Relaxed structures from a DFT study of a free-standing (100) film of 6 cation layers cut from polar orthorhombic (Pca21) Hf0.5Zr0.5O2; polar axis c, Hf and Zr in alternate planes, with 1 × (3 O replaced by 2 N) on each face per 26 Å² cell

They can include metastable forms, forms that only their symmetry keeps from distorting, and reference structures, such as a clean host or a free molecule. Many lattices were held, and may come from another functional. Learned potentials proposed many of the starting structures, and made any amorphous part.

A film (6 Hf, 4 N, 18 O and 6 Zr atoms), relaxed in r2SCAN+rVV10:
34
Lattice="5.0387 0 0 0 5.0614 0 0 0 29.2" pbc="T T F"
O 2.495 0.15 7.022
O 4.989 2.715 7.623
Hf 3.669 1.3 8.181
Zr 1.347 4.064 8.196
N 2.532 2.657 9.309
N 5.026 0.21 9.372
O 2.521 0.162 9.549
Zr 3.655 3.891 10.58
Hf 1.313 1.244 10.74
O 0.328 2.99 11.214
O 2.566 5.011 11.979
O 2.644 2.463 12.077
O 0.12 0.431 12.376
Zr 1.244 3.707 13.067
Hf 3.556 1.168 13.445
O 4.569 2.995 13.937
O 2.187 4.972 14.513
O 2.163 2.426 14.635
O 4.597 0.489 15.172
Zr 3.598 3.682 15.677
Hf 1.244 1.175 16.09
O 0.191 2.964 16.734
O 2.643 2.425 17.111
O 2.662 4.977 17.095
O 0.354 0.511 17.947
Zr 1.417 3.752 18.39
Hf 3.607 1.285 18.564
N 2.509 2.622 19.595
O 4.999 2.622 19.793
N 2.534 0.059 19.863
Hf 1.37 1.464 20.884
Zr 3.578 3.718 20.998
O 5.006 0.083 21.355
O 2.408 2.56 22.178

A film (6 Hf, 4 N, 18 O and 6 Zr atoms), relaxed in r2SCAN+rVV10:
34
Lattice="5.0387 0 0 0 5.0614 0 0 0 29.1" pbc="T T F"
O 2.544 0.116 6.996
O 0.001 2.679 7.597
Hf 3.714 1.269 8.157
Zr 1.393 4.032 8.17
N 0.029 0.176 9.346
N 2.579 2.628 9.288
O 2.562 0.134 9.522
Zr 3.699 3.867 10.558
Hf 1.355 1.215 10.713
O 0.363 2.954 11.188
O 2.605 4.985 11.952
O 2.667 2.436 12.066
O 0.159 0.39 12.339
Zr 1.275 3.681 13.049
Hf 3.6 1.136 13.412
O 4.615 2.951 13.901
O 2.232 4.937 14.485
O 2.252 2.39 14.654
O 4.648 0.424 15.106
Zr 3.645 3.653 15.673
Hf 1.271 1.125 16.041
O 0.294 2.93 16.564
O 2.671 4.94 17.083
O 2.692 2.393 17.237
O 0.268 0.395 17.779
Zr 1.348 3.671 18.314
Hf 3.549 1.121 18.649
N 4.899 2.67 19.403
O 2.147 4.996 19.794
N 2.428 2.479 19.872
O 4.511 0.25 20.391
Hf 0.928 1.531 20.727
Zr 3.76 3.576 20.849
O 5.034 2.628 22.104
